Relaxed structures from a DFT study of Se on Sn's site in free-standing monolayer 1T-SnSe2

They can include metastable forms and reference structures, such as a clean host or a free molecule. Learned potentials proposed many of the starting structures, and made any amorphous part.

A slab (Se73Sn35, charge +1, net moment 1 μB), relaxed in HSE06:
108
Lattice="22.9362 0 0 -11.4681 19.8634 0 0 0 19" pbc="T T F"
Se 7.619 10.883 7.709
Se 9.524 14.323 7.718
Se 9.557 7.69 7.838
Se 11.466 11.009 7.802
Se 13.441 14.354 7.801
Se 11.578 17.752 7.788
Se 5.681 1.106 7.94
Se 9.513 1.094 7.894
Se 13.338 1.126 7.87
Se 17.185 1.13 7.915
Se 7.607 4.395 7.889
Se 11.455 4.42 7.871
Se 15.288 4.426 7.911
Se 5.676 7.679 7.906
Se 13.383 7.719 7.882
Se 15.328 11.03 7.894
Se -5.7 14.343 7.92
Se -0.005 17.638 7.932
Se 3.829 17.649 7.94
Se -7.598 17.701 7.918
Se -3.809 17.653 7.94
Se 7.578 17.698 7.9
Se 1.748 1.032 8.041
Se 3.784 4.378 7.971
Se 19.131 4.409 7.999
Se -1.901 7.696 8.025
Se 1.897 7.71 8.023
Se 17.232 7.718 7.961
Se -3.8 11.017 7.973
Se 0.02 11.031 8.011
Se 3.805 11.053 7.971
Se -1.877 14.336 7.974
Se 1.94 14.344 7.997
Se 5.797 14.468 8.022
Se 21.017 1.056 8.089
Se -0.01 4.375 8.064
Sn 7.659 13.007 9.14
Sn 9.681 16.567 9.122
Sn 11.511 13.235 9.312
Sn 15.203 0.062 9.438
Sn 13.351 3.345 9.447
Sn 7.643 6.609 9.438
Sn 11.466 6.624 9.433
Sn 9.582 9.89 9.359
Sn 13.395 9.93 9.426
Sn -7.63 13.237 9.438
Sn -9.534 16.558 9.365
Sn 11.437 0.005 9.461
Sn 18.998 0.011 9.53
Sn 5.744 3.312 9.498
Sn 9.548 3.316 9.451
Sn 17.169 3.325 9.516
Sn 3.818 6.62 9.543
Sn 15.284 6.629 9.485
Sn -5.727 9.926 9.513
Sn 5.704 9.887 9.459
Sn -3.806 13.232 9.524
Sn -5.707 16.53 9.498
Sn -1.9 16.549 9.516
Sn 1.906 16.573 9.53
Sn -3.808 19.854 9.492
Se 0.172 0.111 9.554
Sn 20.983 3.281 9.584
Sn 1.932 3.38 9.628
Sn -0.017 6.621 9.614
Sn 19.104 6.614 9.57
Sn -1.908 9.927 9.576
Sn 1.909 9.935 9.575
Sn 0.014 13.241 9.565
Sn 3.838 13.26 9.569
Sn 5.701 16.697 9.591
Sn -7.554 19.822 9.586
Se 11.43 15.466 10.842
Se 9.505 12.218 10.852
Se 7.64 2.203 11.04
Se 11.456 2.225 11.013
Se 15.22 2.247 11.034
Se 9.555 5.539 11.006
Se 13.339 5.544 11.024
Se 15.272 8.841 11.044
Se 7.68 8.861 10.967
Se 11.439 8.865 10.979
Se 5.869 12.186 10.979
Se 13.348 12.161 10.964
Se -7.693 15.461 11.001
Se -9.541 18.749 11.042
Se 1.875 18.804 11.044
Se 0.027 2.077 11.131
Se 3.841 2.19 11.095
Se 19.094 2.17 11.135
Se 5.744 5.518 11.055
Se 17.178 5.513 11.094
Se -3.838 8.818 11.12
Se 3.849 8.834 11.104
Se -5.76 12.147 11.056
Se -1.904 12.147 11.121
Se 1.94 12.145 11.134
Se -3.81 15.446 11.082
Se 0.015 15.46 11.103
Se 3.88 15.484 11.125
Se -5.684 18.74 11.107
Se -1.916 18.768 11.06
Se 5.549 18.911 11.089
Se -1.914 5.463 11.16
Se 1.934 5.535 11.182
Se 0.014 8.835 11.158
Se 7.816 16.146 11.291
Se 9.033 18.198 11.27

A slab (Se73Sn35, charge +1, net moment 1 μB), relaxed in HSE06:
108
Lattice="22.9362 0 0 -11.4681 19.8634 0 0 0 19" pbc="T T F"
Se 17.041 1.193 7.568
Se 9.53 1.128 7.737
Se 13.315 1.124 7.69
Se 11.441 4.448 7.746
Se 15.261 4.457 7.725
Se -5.71 14.33 7.745
Se -1.91 14.323 7.743
Se 13.426 14.284 7.711
Se 3.796 17.637 7.694
Se -3.818 17.665 7.741
Se -0.028 17.66 7.709
Se 5.738 1.13 7.781
Se 2.017 1.162 7.828
Se 0.018 4.362 7.846
Se 3.831 4.431 7.822
Se 7.635 4.445 7.788
Se 19.11 4.41 7.76
Se -1.893 7.687 7.812
Se 1.914 7.707 7.837
Se 5.733 7.749 7.824
Se 13.369 7.744 7.772
Se 17.215 7.71 7.78
Se 9.547 7.757 7.801
Se -3.805 11.001 7.779
Se 0.01 11.003 7.798
Se 3.83 11.031 7.84
Se 11.456 11.048 7.799
Se 15.312 11.006 7.769
Se 7.647 11.052 7.834
Se 1.9 14.312 7.751
Se 7.66 17.614 7.811
Se -7.601 17.691 7.767
Se 11.603 17.73 7.781
Se 21.044 1.037 7.871
Se 5.742 14.326 7.857
Se 9.498 14.367 7.874
Sn 18.901 0.134 9
Sn 9.812 16.589 9.14
Sn 15.198 0.016 9.23
Sn -9.474 16.506 9.232
Sn 7.656 0.012 9.322
Sn 11.432 0.013 9.282
Sn 20.993 3.245 9.313
Sn 9.553 3.329 9.325
Sn 13.351 3.336 9.281
Sn 17.158 3.348 9.278
Sn 11.465 6.637 9.341
Sn 15.287 6.629 9.33
Sn -5.717 9.911 9.343
Sn 13.408 9.919 9.347
Sn -7.607 13.222 9.305
Sn -3.809 13.225 9.318
Sn -0.016 13.231 9.328
Sn -5.691 16.541 9.31
Sn -1.922 16.543 9.293
Sn 1.848 16.549 9.269
Sn 5.629 16.586 9.318
Sn 3.888 0.034 9.377
Sn 1.97 3.323 9.413
Sn 5.761 3.335 9.375
Sn -0.003 6.59 9.393
Sn 3.833 6.63 9.396
Sn 7.65 6.641 9.371
Sn 19.114 6.595 9.352
Sn -1.907 9.908 9.362
Sn 1.899 9.918 9.391
Sn 5.723 9.931 9.404
Sn 9.57 9.937 9.39
Sn 3.778 13.25 9.378
Sn 7.634 13.183 9.417
Sn 11.556 13.209 9.364
Se 0.193 0.072 9.806
Se 19.065 2.112 10.822
Se 15.264 2.213 10.813
Se 11.66 15.406 10.841
Se 1.878 18.772 10.828
Se 5.718 18.883 10.753
Se 7.675 2.213 10.904
Se 11.471 2.215 10.858
Se -1.913 5.423 10.921
Se 5.755 5.54 10.946
Se 9.566 5.53 10.909
Se 13.374 5.518 10.881
Se 17.191 5.484 10.896
Se -3.816 8.794 10.92
Se -0.013 8.805 10.947
Se 11.486 8.84 10.924
Se 15.309 8.806 10.911
Se -5.719 12.135 10.891
Se -1.913 12.131 10.902
Se 1.886 12.143 10.933
Se 13.438 12.105 10.913
Se 9.592 12.18 10.949
Se -3.804 15.442 10.876
Se -7.601 15.474 10.861
Se -0.031 15.459 10.864
Se 3.7 15.491 10.886
Se -5.7 18.746 10.904
Se -1.911 18.759 10.863
Se 0.079 2.152 11.03
Se 3.897 2.234 10.963
Se 1.913 5.515 10.972
Se 3.82 8.837 10.968
Se 7.653 8.857 10.95
Se 5.71 12.182 10.985
Se -9.496 18.818 10.991
Se 7.209 15.454 11.213
Se 8.745 17.178 11.432

A slab (Se73Sn35), relaxed in HSE06:
108
Lattice="22.9362 0 0 -11.4681 19.8634 0 0 0 19" pbc="T T F"
Se 17.018 1.187 7.594
Se 2.201 1.274 7.555
Se 5.826 1.125 7.702
Se 9.577 1.133 7.741
Se 13.325 1.123 7.731
Se -0.028 4.385 7.747
Se 3.866 4.506 7.747
Se -5.704 14.314 7.726
Se -1.901 14.317 7.749
Se 13.408 14.274 7.713
Se -7.603 17.639 7.66
Se 3.794 17.635 7.734
Se -3.789 17.656 7.704
Se -0.015 17.662 7.732
Se 11.568 17.706 7.736
Se 21.01 1.017 7.824
Se 19.093 4.405 7.758
Se 7.666 4.463 7.775
Se 11.455 4.454 7.782
Se 15.257 4.457 7.763
Se -1.903 7.699 7.8
Se 1.917 7.733 7.806
Se 13.37 7.747 7.814
Se 17.208 7.71 7.803
Se 5.758 7.784 7.829
Se 9.558 7.766 7.838
Se -3.807 10.999 7.79
Se 0.009 11.012 7.807
Se 11.452 11.046 7.84
Se 15.307 11.001 7.791
Se 1.903 14.312 7.782
Se 7.647 17.6 7.838
Se 3.835 11.04 7.864
Se 7.652 11.063 7.877
Se 5.736 14.322 7.9
Se 9.481 14.361 7.915
Sn 18.907 0.137 8.999
Sn 3.818 0.073 9.181
Sn 1.964 3.239 9.224
Sn -9.479 16.548 9.192
Sn -5.704 16.565 9.249
Sn 9.825 16.598 9.16
Sn 7.642 0.022 9.286
Sn 11.43 0.017 9.309
Sn 15.203 0.017 9.271
Sn 21.025 3.218 9.271
Sn 5.749 3.328 9.297
Sn 9.549 3.326 9.336
Sn 13.353 3.334 9.323
Sn 17.17 3.345 9.3
Sn 0.009 6.564 9.339
Sn -7.612 13.239 9.301
Sn -3.814 13.231 9.317
Sn -0.02 13.228 9.346
Sn -1.932 16.546 9.289
Sn 1.844 16.548 9.301
Sn 3.833 6.61 9.362
Sn 7.644 6.638 9.383
Sn 11.465 6.637 9.382
Sn 15.291 6.629 9.365
Sn 19.127 6.582 9.351
Sn -5.715 9.913 9.361
Sn -1.905 9.901 9.366
Sn 1.897 9.905 9.39
Sn 5.725 9.925 9.43
Sn 9.57 9.94 9.435
Sn 13.408 9.927 9.383
Sn 3.776 13.246 9.413
Sn 11.555 13.225 9.388
Sn 5.629 16.586 9.355
Sn 7.634 13.186 9.464
Se -11.413 19.848 9.86
Se 19.084 2.113 10.814
Se 3.892 2.228 10.842
Se 15.273 2.216 10.848
Se 11.679 15.434 10.842
Se -7.6 15.491 10.819
Se -5.763 18.764 10.796
Se 5.73 18.885 10.778
Se 0.092 2.144 10.939
Se 7.659 2.223 10.878
Se 11.468 2.218 10.888
Se -1.9 5.406 10.885
Se 1.898 5.446 10.87
Se 5.757 5.52 10.921
Se 9.563 5.528 10.929
Se 13.38 5.52 10.92
Se 17.201 5.487 10.914
Se -3.812 8.787 10.926
Se -0.012 8.78 10.93
Se 15.314 8.812 10.94
Se -5.723 12.143 10.894
Se -1.922 12.127 10.908
Se 1.878 12.129 10.95
Se 13.443 12.12 10.931
Se -3.826 15.455 10.852
Se -0.046 15.46 10.878
Se 3.692 15.489 10.92
Se -9.482 18.833 10.888
Se -1.937 18.764 10.855
Se 1.873 18.77 10.861
Se 3.81 8.809 10.962
Se 11.491 8.843 10.964
Se 7.653 8.852 10.981
Se 5.704 12.171 11.02
Se 9.6 12.185 10.99
Se 7.204 15.449 11.252
Se 8.741 17.177 11.445

A slab (Se73Sn35, charge -1, net moment 1 μB), relaxed in HSE06:
108
Lattice="22.9362 0 0 -11.4681 19.8634 0 0 0 19" pbc="T T F"
Se 11.467 17.384 7.729
Se 9.545 1.099 7.935
Se 13.391 1.099 7.936
Se 7.623 4.402 7.95
Se 11.468 4.397 7.933
Se 9.547 7.7 7.926
Se 13.389 7.7 7.926
Se -3.816 11.039 7.933
Se 0 11.046 7.949
Se 3.816 11.039 7.933
Se 7.626 11 7.909
Se 11.468 10.999 7.894
Se 15.309 11 7.908
Se -5.723 14.346 7.899
Se 5.722 14.346 7.9
Se 9.529 14.289 7.866
Se 13.406 14.289 7.865
Se -1.907 14.355 7.927
Se 1.907 14.355 7.927
Se -7.641 17.682 7.885
Se -3.825 17.663 7.921
Se 0 17.661 7.93
Se 3.825 17.663 7.922
Se 7.64 17.682 7.886
Se 1.836 1.15 8.008
Se 5.695 1.113 7.95
Se 17.241 1.113 7.952
Se 21.099 1.15 8.008
Se 3.783 4.403 8.001
Se 15.312 4.402 7.95
Se 19.152 4.403 8.002
Se 0 4.463 8.01
Se -1.899 7.744 7.971
Se 1.899 7.744 7.971
Se 5.713 7.706 7.95
Se 17.222 7.706 7.95
Sn 11.467 13.227 9.429
Sn 9.599 16.547 9.385
Sn 13.337 16.546 9.384
Sn 3.752 -0.001 9.497
Sn 7.613 0 9.493
Sn 11.468 0 9.492
Sn 15.323 0 9.494
Sn 19.186 -0.001 9.498
Sn 5.702 3.304 9.53
Sn 9.546 3.302 9.495
Sn 13.39 3.302 9.496
Sn 17.233 3.304 9.531
Sn -3.813 6.627 9.534
Sn 3.813 6.627 9.534
Sn 7.636 6.608 9.504
Sn 11.468 6.607 9.486
Sn 15.3 6.608 9.505
Sn -5.734 9.931 9.491
Sn -1.915 9.944 9.513
Sn 1.914 9.944 9.513
Sn 5.734 9.931 9.491
Sn 9.554 9.919 9.47
Sn 13.382 9.919 9.47
Sn 7.654 13.236 9.453
Sn 15.281 13.235 9.452
Sn -3.832 13.254 9.478
Sn 0 13.255 9.495
Sn 3.832 13.254 9.479
Sn -5.765 16.559 9.457
Sn -1.922 16.561 9.488
Sn 1.922 16.561 9.488
Sn 5.764 16.559 9.458
Se -11.466 19.861 9.492
Sn -1.867 3.315 9.614
Sn 1.866 3.316 9.615
Sn 0 6.636 9.561
Se 7.652 8.823 11.049
Se 11.468 8.816 11.034
Se 15.284 8.824 11.049
Se 9.568 12.118 11.015
Se 13.368 12.118 11.014
Se -5.754 12.156 11.033
Se 5.753 12.155 11.034
Se 11.468 15.397 10.984
Se -7.681 15.456 10.99
Se -3.843 15.46 11.034
Se 0 15.465 11.049
Se 3.842 15.459 11.035
Se 7.681 15.455 10.99
Se -9.629 18.711 10.986
Se -5.77 18.749 11.039
Se 5.77 18.749 11.04
Se 9.627 18.71 10.988
Se -1.923 18.763 11.049
Se 1.922 18.763 11.049
Se 3.83 2.18 11.107
Se 7.644 2.2 11.064
Se 11.468 2.202 11.053
Se 15.291 2.2 11.065
Se 19.106 2.181 11.108
Se 5.747 5.518 11.086
Se 9.561 5.508 11.056
Se 13.374 5.508 11.056
Se 17.189 5.518 11.087
Se -1.941 5.579 11.125
Se 1.941 5.58 11.125
Se -3.843 8.865 11.075
Se 0 8.866 11.091
Se 3.842 8.865 11.075
Se -1.921 12.163 11.056
Se 1.92 12.163 11.057
Se 0 2.486 11.271

A slab (Se73Sn35), relaxed in HSE06:
108
Lattice="22.9362 0 0 -11.4681 19.8634 0 0 0 19" pbc="T T F"
Se 1.87 1.078 7.948
Se 5.714 1.096 7.933
Se 9.551 1.096 7.933
Se 13.385 1.096 7.933
Se 17.222 1.096 7.932
Se 21.065 1.08 7.947
Se 0 4.414 7.946
Se 3.806 4.4 7.934
Se 7.64 4.41 7.923
Se 11.468 4.409 7.92
Se 15.296 4.41 7.922
Se 19.13 4.401 7.933
Se 5.724 7.722 7.934
Se 9.553 7.725 7.92
Se 13.383 7.725 7.92
Se 17.212 7.722 7.934
Se 7.641 11.041 7.932
Se 11.468 11.04 7.921
Se 15.295 11.041 7.932
Se -5.729 14.35 7.948
Se 5.729 14.35 7.947
Se 9.561 14.366 7.931
Se 13.376 14.366 7.931
Se -7.646 17.657 7.945
Se -3.825 17.651 7.949
Se 0 17.651 7.949
Se 3.825 17.651 7.948
Se 7.646 17.657 7.945
Se 11.469 17.703 7.948
Se -1.905 7.725 7.95
Se 1.905 7.725 7.95
Se -3.817 11.037 7.95
Se 0 11.035 7.958
Se 3.817 11.037 7.95
Se -1.91 14.345 7.958
Se 1.91 14.345 7.957
Se 0.002 -0.002 9.493
Sn 3.802 -0.002 9.501
Sn 7.636 -0.001 9.5
Sn 11.468 -0.001 9.5
Sn 15.3 -0.001 9.499
Sn 19.136 -0.002 9.5
Sn -1.9 3.29 9.5
Sn 1.899 3.291 9.501
Sn 5.729 3.307 9.487
Sn 9.555 3.308 9.483
Sn 13.382 3.308 9.483
Sn 17.208 3.307 9.486
Sn -3.818 6.613 9.502
Sn 0 6.614 9.514
Sn 3.818 6.613 9.502
Sn 7.643 6.619 9.484
Sn 11.468 6.62 9.478
Sn 15.293 6.619 9.484
Sn -5.734 9.931 9.5
Sn -1.911 9.929 9.517
Sn 1.911 9.929 9.517
Sn 5.734 9.931 9.5
Sn 9.557 9.933 9.483
Sn 13.379 9.933 9.483
Sn -7.65 13.249 9.498
Sn -3.824 13.243 9.516
Sn 0 13.242 9.522
Sn 3.825 13.243 9.515
Sn 7.65 13.249 9.497
Sn 11.468 13.248 9.486
Sn -9.567 16.571 9.5
Sn -5.738 16.555 9.513
Sn -1.913 16.554 9.516
Sn 1.913 16.554 9.516
Sn 5.739 16.555 9.512
Sn 9.566 16.573 9.501
Se 11.468 2.211 11.05
Se 9.558 5.517 11.042
Se 13.378 5.517 11.042
Se 7.651 8.825 11.049
Se 11.468 8.827 11.042
Se 15.285 8.825 11.049
Se 9.563 12.138 11.049
Se 13.373 12.138 11.049
Se 0.001 2.163 11.051
Se 3.821 2.204 11.054
Se 7.643 2.211 11.051
Se 15.293 2.211 11.051
Se 19.115 2.205 11.054
Se -1.908 5.497 11.068
Se 1.909 5.498 11.069
Se 5.738 5.511 11.052
Se 17.198 5.511 11.052
Se -3.827 8.821 11.068
Se 0 8.822 11.078
Se 3.828 8.821 11.068
Se -5.744 12.14 11.066
Se -1.915 12.137 11.08
Se 1.915 12.137 11.08
Se 5.744 12.14 11.065
Se 11.468 15.45 11.053
Se -7.661 15.46 11.066
Se -3.828 15.452 11.077
Se 0 15.453 11.08
Se 3.828 15.452 11.077
Se 7.66 15.46 11.066
Se -9.596 18.782 11.05
Se -5.752 18.765 11.068
Se -1.916 18.766 11.067
Se 1.917 18.766 11.066
Se 5.752 18.765 11.067
Se 9.594 18.78 11.052

A slab (Se73Sn35, charge -2), relaxed in HSE06:
108
Lattice="22.9362 0 0 -11.4681 19.8634 0 0 0 19" pbc="T T F"
Se 11.469 17.094 7.517
Se 9.493 14.221 7.806
Se 13.444 14.222 7.808
Se -7.624 17.714 7.827
Se 7.625 17.713 7.823
Se 9.539 1.104 7.944
Se 13.395 1.104 7.94
Se 9.543 7.682 7.949
Se 13.392 7.682 7.947
Se -3.815 11.036 7.927
Se 0 11.047 7.949
Se 3.815 11.035 7.928
Se 7.614 10.958 7.901
Se 11.468 10.964 7.879
Se 15.322 10.959 7.901
Se -5.712 14.34 7.86
Se 5.712 14.338 7.857
Se -1.903 14.358 7.903
Se 1.902 14.358 7.901
Se -3.824 17.673 7.901
Se -0.001 17.669 7.914
Se 3.823 17.672 7.896
Se 5.686 1.133 7.974
Se 17.251 1.133 7.968
Se 7.613 4.399 7.989
Se 11.467 4.392 7.957
Se 15.323 4.399 7.984
Se -1.89 7.749 8.005
Se 1.891 7.749 8.007
Se 5.706 7.692 7.983
Se 17.23 7.692 7.979
Se 1.821 1.226 8.077
Se 21.118 1.224 8.075
Se 3.772 4.406 8.078
Se 19.166 4.405 8.072
Se 0.001 4.486 8.099
Sn 9.624 16.534 9.259
Sn 13.312 16.535 9.261
Sn 7.656 13.225 9.42
Sn 11.468 13.216 9.373
Sn 15.28 13.225 9.422
Sn 3.837 13.261 9.45
Sn -5.785 16.56 9.411
Sn 5.784 16.56 9.406
Sn 3.717 0.001 9.497
Sn 7.596 0 9.494
Sn 11.468 0 9.487
Sn 15.34 0 9.488
Sn 19.218 0.001 9.492
Sn 9.54 3.298 9.518
Sn 13.396 3.298 9.514
Sn 7.632 6.601 9.542
Sn 11.468 6.6 9.511
Sn 15.304 6.601 9.538
Sn -5.734 9.931 9.497
Sn -1.917 9.95 9.521
Sn 1.917 9.95 9.522
Sn 5.734 9.931 9.499
Sn 9.551 9.911 9.474
Sn 13.385 9.911 9.473
Sn -3.837 13.261 9.451
Sn 0 13.262 9.475
Sn -1.929 16.564 9.464
Sn 1.928 16.564 9.462
Se 11.467 19.858 9.509
Sn 5.685 3.302 9.585
Sn 17.252 3.302 9.579
Sn -3.812 6.636 9.574
Sn 0 6.644 9.626
Sn 3.812 6.636 9.579
Sn -1.844 3.325 9.736
Sn 1.845 3.325 9.739
Se 11.468 15.374 10.9
Se -7.696 15.458 10.922
Se 7.695 15.459 10.919
Se -9.651 18.638 10.925
Se 9.65 18.638 10.921
Se 11.469 8.812 11.043
Se 9.576 12.111 10.991
Se 13.36 12.111 10.992
Se -5.761 12.17 11.013
Se -1.924 12.182 11.041
Se 1.924 12.183 11.041
Se 5.761 12.171 11.013
Se -3.852 15.464 11
Se 0.001 15.473 11.024
Se 3.852 15.465 10.997
Se -5.783 18.731 11.019
Se 5.782 18.731 11.013
Se -1.925 18.758 11.037
Se 1.927 18.759 11.034
Se 7.649 2.189 11.088
Se 11.469 2.192 11.063
Se 15.288 2.188 11.082
Se 5.759 5.522 11.137
Se 9.569 5.501 11.084
Se 13.369 5.501 11.082
Se 17.178 5.522 11.131
Se 7.654 8.825 11.067
Se 15.283 8.824 11.065
Se -3.855 8.904 11.094
Se -0.001 8.9 11.117
Se 3.855 8.905 11.097
Se 3.848 2.149 11.172
Se 19.088 2.148 11.166
Se -1.977 5.64 11.189
Se 1.975 5.641 11.192
Se -0.001 2.771 11.483

A slab (Se73Sn35, charge +2), relaxed in rev-vdW-DF2:
108
Lattice="23.0873 0 0 -11.5437 19.9942 0 0 0 19" pbc="T T F"
Se 7.656 10.959 7.688
Se 9.607 14.412 7.668
Se 13.422 1.127 7.844
Se 11.525 4.442 7.837
Se 9.611 7.736 7.803
Se 13.482 7.764 7.85
Se 11.556 11.076 7.762
Se 13.524 14.455 7.761
Se 11.629 17.877 7.75
Se 5.69 1.106 7.914
Se 9.572 1.105 7.861
Se 17.324 1.131 7.913
Se 7.656 4.424 7.859
Se 15.406 4.448 7.891
Se 5.711 7.732 7.888
Se 17.349 7.756 7.939
Se 15.428 11.095 7.86
Se -5.724 14.438 7.889
Se -7.632 17.816 7.886
Se -3.837 17.759 7.91
Se 0.005 17.752 7.911
Se 3.851 17.758 7.924
Se 7.637 17.827 7.9
Se 1.797 1.065 7.991
Se 21.137 1.062 8.043
Se 3.78 4.388 7.964
Se 19.266 4.421 7.996
Se -1.904 7.752 8.015
Se 1.9 7.764 8.015
Se -3.811 11.089 7.952
Se 0.018 11.101 8
Se 3.837 11.137 7.96
Se -1.888 14.426 7.955
Se 1.959 14.447 7.987
Se 5.82 14.574 7.998
Se 0.005 4.414 8.061
Sn 7.707 13.108 9.149
Sn 9.728 16.644 9.137
Sn 11.596 13.312 9.3
Sn 7.689 6.649 9.442
Sn 11.54 6.665 9.435
Sn 9.643 9.955 9.358
Sn 13.488 9.987 9.428
Sn -7.67 13.319 9.44
Sn -9.576 16.667 9.38
Sn 11.505 0.005 9.469
Se 0.129 0.074 9.457
Sn 15.301 0.061 9.458
Sn 5.771 3.329 9.51
Sn 9.605 3.335 9.452
Sn 17.286 3.344 9.544
Sn 13.437 3.364 9.455
Sn 15.389 6.666 9.498
Sn -5.76 9.988 9.525
Sn 5.742 9.954 9.474
Sn -3.829 13.317 9.539
Sn -5.741 16.635 9.508
Sn -1.913 16.657 9.532
Sn -3.845 19.98 9.497
Sn 19.132 0.009 9.582
Sn 21.14 3.305 9.635
Sn 3.836 6.659 9.569
Sn 19.236 6.656 9.598
Sn -1.92 9.993 9.602
Sn 1.921 10.003 9.607
Sn 0.012 13.329 9.593
Sn 3.859 13.35 9.597
Sn 1.914 16.685 9.557
Sn 5.729 16.805 9.615
Sn -7.632 19.947 9.595
Sn 1.923 3.385 9.669
Sn -0.018 6.669 9.65
Se 9.581 12.318 10.886
Se 11.502 15.564 10.867
Se 9.608 5.568 11.044
Se 7.726 8.915 11.01
Se 11.517 8.93 11.017
Se 13.428 12.235 10.997
Se 5.91 12.27 11.032
Se -7.731 15.546 11.048
Se 7.692 2.219 11.083
Se 11.52 2.236 11.056
Se 15.32 2.26 11.089
Se 5.791 5.554 11.106
Se 13.426 5.582 11.069
Se 15.365 8.894 11.09
Se -5.795 12.224 11.104
Se -3.843 15.545 11.134
Se -9.616 18.84 11.07
Se -5.738 18.856 11.148
Se -1.934 18.897 11.106
Se 1.878 18.93 11.098
Se 0.01 2.095 11.174
Se 3.847 2.191 11.153
Se 19.212 2.178 11.204
Se -1.93 5.516 11.237
Se 17.283 5.542 11.154
Se -3.862 8.883 11.18
Se 0.004 8.896 11.226
Se 3.887 8.899 11.164
Se -1.924 12.226 11.183
Se 1.958 12.231 11.203
Se 0.017 15.568 11.166
Se 3.901 15.582 11.191
Se 5.581 19.03 11.159
Se 1.939 5.566 11.25
Se 7.936 16.269 11.32
Se 9.137 18.379 11.332

A slab (Se73Sn35, charge +1, net moment 1 μB), relaxed in rev-vdW-DF2:
108
Lattice="23.0873 0 0 -11.5437 19.9942 0 0 0 19" pbc="T T F"
Se 17.188 1.192 7.556
Se 5.765 1.139 7.749
Se 9.596 1.134 7.713
Se 13.415 1.122 7.675
Se 11.521 4.47 7.721
Se 15.373 4.481 7.705
Se 13.465 7.791 7.748
Se -5.747 14.428 7.731
Se -1.92 14.417 7.743
Se 13.506 14.416 7.689
Se 3.829 17.739 7.685
Se -7.645 17.799 7.727
Se -3.84 17.776 7.722
Se -0.025 17.775 7.701
Se 11.681 17.897 7.721
Se 21.223 1.043 7.827
Se 2.072 1.206 7.75
Se 0.013 4.412 7.826
Se 19.262 4.428 7.758
Se 3.846 4.46 7.802
Se 7.681 4.472 7.762
Se -1.901 7.746 7.81
Se 1.922 7.769 7.834
Se 5.766 7.803 7.806
Se 9.61 7.799 7.769
Se 17.336 7.758 7.772
Se -3.827 11.078 7.774
Se 0.01 11.083 7.803
Se 3.852 11.107 7.837
Se 7.693 11.123 7.798
Se 11.537 11.111 7.753
Se 15.413 11.086 7.75
Se 1.914 14.406 7.756
Se 5.766 14.419 7.831
Se 9.573 14.469 7.798
Se 7.704 17.722 7.776
Sn 19.052 0.115 9.028
Sn 9.875 16.71 9.105
Sn 7.698 0.011 9.33
Sn 11.507 0.011 9.303
Sn 15.309 0.007 9.255
Sn 9.614 3.348 9.336
Sn 13.446 3.352 9.295
Sn 17.284 3.361 9.292
Sn -7.665 13.32 9.324
Sn 11.625 13.301 9.339
Sn -9.528 16.656 9.273
Sn -5.733 16.652 9.33
Sn -1.937 16.653 9.323
Sn 1.861 16.659 9.306
Sn 5.662 16.681 9.349
Sn 3.892 0.027 9.372
Sn 1.967 3.337 9.426
Sn 21.167 3.277 9.367
Sn 5.789 3.352 9.385
Sn -0.001 6.642 9.432
Sn 19.248 6.639 9.387
Sn 3.855 6.672 9.421
Sn 7.697 6.681 9.382
Sn 11.543 6.676 9.351
Sn 15.392 6.668 9.351
Sn -5.756 9.981 9.37
Sn -1.921 9.978 9.403
Sn 1.911 9.987 9.434
Sn 5.764 9.998 9.425
Sn 9.636 9.999 9.383
Sn 13.495 9.986 9.356
Sn -3.838 13.315 9.351
Sn -0.016 13.32 9.374
Sn 3.806 13.336 9.417
Sn 7.694 13.276 9.399
Se 0.11 0.04 9.624
Se 5.771 19.007 10.817
Se 19.219 2.098 10.875
Se 11.548 2.229 10.91
Se 15.375 2.223 10.867
Se 13.464 5.548 10.934
Se -3.838 15.549 10.942
Se 11.681 15.53 10.859
Se -7.661 15.572 10.924
Se -0.031 15.57 10.94
Se -5.753 18.87 10.95
Se -1.932 18.889 10.92
Se 1.89 18.896 10.894
Se 0.041 2.141 11.028
Se 3.906 2.233 11.006
Se 7.718 2.227 10.952
Se -1.926 5.477 11.002
Se 1.924 5.545 11.036
Se 17.309 5.507 10.956
Se 5.796 5.566 11
Se 9.629 5.565 10.956
Se -3.848 8.857 10.991
Se -0.012 8.868 11.028
Se 3.855 8.894 11.036
Se 7.712 8.916 10.995
Se 11.558 8.899 10.966
Se 15.404 8.866 10.967
Se -5.768 12.219 10.954
Se -1.932 12.214 10.981
Se 1.905 12.224 11.014
Se 13.505 12.199 10.953
Se 5.766 12.279 11.042
Se 9.664 12.262 10.97
Se 3.729 15.591 10.962
Se -9.605 18.91 10.973
Se 7.3 15.559 11.264
Se 8.792 17.365 11.444
